Relaxed structures from a DFT study of BHCl adsorbed on Ir(111)

They can include metastable forms and reference structures, such as a clean host or a free molecule. Learned potentials proposed many of the starting structures, and made any amorphous part.

A slab (BClHIr96), relaxed in rev-vdW-DF2 with the first 64 atoms held:
99
Lattice="10.9144 0 0 -5.4572 9.4522 0 0 0 27.5" pbc="T T F"
Ir 1.364 0.788 6
Ir 4.093 0.788 6
Ir 6.822 0.788 6
Ir 9.55 0.788 6
Ir 0 3.151 6
Ir 2.729 3.151 6
Ir 5.457 3.151 6
Ir 8.186 3.151 6
Ir -1.364 5.514 6
Ir 1.364 5.514 6
Ir 4.093 5.514 6
Ir 6.822 5.514 6
Ir -2.729 7.877 6
Ir 0 7.877 6
Ir 2.729 7.877 6
Ir 5.457 7.877 6
Ir 0 0 8.228
Ir 2.729 0 8.228
Ir 5.457 0 8.228
Ir 8.186 0 8.228
Ir -1.364 2.363 8.228
Ir 1.364 2.363 8.228
Ir 4.093 2.363 8.228
Ir 6.822 2.363 8.228
Ir -2.729 4.726 8.228
Ir 0 4.726 8.228
Ir 2.729 4.726 8.228
Ir 5.457 4.726 8.228
Ir -4.093 7.089 8.228
Ir -1.364 7.089 8.228
Ir 1.364 7.089 8.228
Ir 4.093 7.089 8.228
Ir 0 1.575 10.456
Ir 2.729 1.575 10.456
Ir 5.457 1.575 10.456
Ir 8.186 1.575 10.456
Ir -1.364 3.938 10.456
Ir 1.364 3.938 10.456
Ir 4.093 3.938 10.456
Ir 6.822 3.938 10.456
Ir -2.729 6.301 10.456
Ir 0 6.301 10.456
Ir 2.729 6.301 10.456
Ir 5.457 6.301 10.456
Ir -4.093 8.665 10.456
Ir -1.364 8.665 10.456
Ir 1.364 8.665 10.456
Ir 4.093 8.665 10.456
Ir 1.364 0.788 12.684
Ir 4.093 0.788 12.684
Ir 6.822 0.788 12.684
Ir 9.55 0.788 12.684
Ir 0 3.151 12.684
Ir 2.729 3.151 12.684
Ir 5.457 3.151 12.684
Ir 8.186 3.151 12.684
Ir -1.364 5.514 12.684
Ir 1.364 5.514 12.684
Ir 4.093 5.514 12.684
Ir 6.822 5.514 12.684
Ir -2.729 7.877 12.684
Ir 0 7.877 12.684
Ir 2.729 7.877 12.684
Ir 5.457 7.877 12.684
Ir -1.358 2.356 14.897
Ir 1.365 2.362 14.907
Ir 4.097 2.367 14.896
Ir 6.826 2.361 14.902
Ir -2.727 4.725 14.898
Ir 0.01 4.724 14.897
Ir 2.742 4.726 14.89
Ir 5.457 4.74 14.922
Ir -1.36 7.087 14.902
Ir 1.375 7.09 14.897
Ir 4.087 7.093 14.921
Ir 6.809 7.082 14.922
Ir -5.45 9.441 14.89
Ir -2.73 9.447 14.896
Ir 0.007 9.448 14.903
Ir 2.733 9.443 14.897
Ir 0.004 1.561 17.083
Ir 2.736 1.571 17.081
Ir 5.461 1.574 17.081
Ir 8.201 1.572 17.08
Ir -1.348 3.929 17.079
Ir 1.379 3.942 17.083
Ir 4.096 3.914 17.072
Ir 6.846 3.91 17.077
Ir -2.692 6.294 17.077
Ir 0.01 6.29 17.08
Ir 5.503 6.275 17.142
Ir -4.07 8.674 17.073
Ir -1.361 8.662 17.081
Ir 1.346 8.675 17.077
Ir 2.706 6.297 17.168
Ir 4.085 8.686 17.168
B 3.534 7.412 18.816
Cl 5.096 6.511 19.527
H 2.864 7.799 19.739

A slab (BClHIr96), relaxed in rev-vdW-DF2 with the first 64 atoms held:
99
Lattice="10.9144 0 0 -5.4572 9.4522 0 0 0 27.5" pbc="T T F"
Ir 1.364 0.788 6
Ir 4.093 0.788 6
Ir 6.822 0.788 6
Ir 9.55 0.788 6
Ir 0 3.151 6
Ir 2.729 3.151 6
Ir 5.457 3.151 6
Ir 8.186 3.151 6
Ir -1.364 5.514 6
Ir 1.364 5.514 6
Ir 4.093 5.514 6
Ir 6.822 5.514 6
Ir -2.729 7.877 6
Ir 0 7.877 6
Ir 2.729 7.877 6
Ir 5.457 7.877 6
Ir 0 0 8.228
Ir 2.729 0 8.228
Ir 5.457 0 8.228
Ir 8.186 0 8.228
Ir -1.364 2.363 8.228
Ir 1.364 2.363 8.228
Ir 4.093 2.363 8.228
Ir 6.822 2.363 8.228
Ir -2.729 4.726 8.228
Ir 0 4.726 8.228
Ir 2.729 4.726 8.228
Ir 5.457 4.726 8.228
Ir -4.093 7.089 8.228
Ir -1.364 7.089 8.228
Ir 1.364 7.089 8.228
Ir 4.093 7.089 8.228
Ir 0 1.575 10.456
Ir 2.729 1.575 10.456
Ir 5.457 1.575 10.456
Ir 8.186 1.575 10.456
Ir -1.364 3.938 10.456
Ir 1.364 3.938 10.456
Ir 4.093 3.938 10.456
Ir 6.822 3.938 10.456
Ir -2.729 6.301 10.456
Ir 0 6.301 10.456
Ir 2.729 6.301 10.456
Ir 5.457 6.301 10.456
Ir -4.093 8.665 10.456
Ir -1.364 8.665 10.456
Ir 1.364 8.665 10.456
Ir 4.093 8.665 10.456
Ir 1.364 0.788 12.684
Ir 4.093 0.788 12.684
Ir 6.822 0.788 12.684
Ir 9.55 0.788 12.684
Ir 0 3.151 12.684
Ir 2.729 3.151 12.684
Ir 5.457 3.151 12.684
Ir 8.186 3.151 12.684
Ir -1.364 5.514 12.684
Ir 1.364 5.514 12.684
Ir 4.093 5.514 12.684
Ir 6.822 5.514 12.684
Ir -2.729 7.877 12.684
Ir 0 7.877 12.684
Ir 2.729 7.877 12.684
Ir 5.457 7.877 12.684
Ir 0.008 0.007 14.898
Ir 2.729 0 14.893
Ir 5.464 -0.001 14.899
Ir 8.198 0.003 14.901
Ir -1.348 2.357 14.899
Ir 1.36 2.355 14.914
Ir 4.089 2.361 14.905
Ir 6.831 2.36 14.905
Ir -2.718 4.719 14.903
Ir 0.015 4.711 14.918
Ir 2.722 4.714 14.928
Ir 5.46 4.726 14.896
Ir -4.091 7.096 14.903
Ir -1.36 7.086 14.898
Ir 1.371 7.084 14.897
Ir 4.1 7.092 14.901
Ir 2.775 1.55 17.076
Ir 5.474 1.569 17.082
Ir 8.191 1.566 17.084
Ir -1.384 3.945 17.074
Ir 4.128 3.935 17.079
Ir 6.83 3.937 17.081
Ir 1.386 3.953 17.138
Ir -2.716 6.298 17.08
Ir 0.007 6.319 17.078
Ir 2.751 6.317 17.083
Ir 5.47 6.298 17.08
Ir -4.076 8.649 17.078
Ir -1.351 8.657 17.08
Ir 1.379 8.659 17.08
Ir 4.103 8.664 17.08
Ir 0.01 1.571 17.229
B 0.266 1.936 19.169
Cl 1.151 3.519 19.586
H -0.046 1.331 20.155
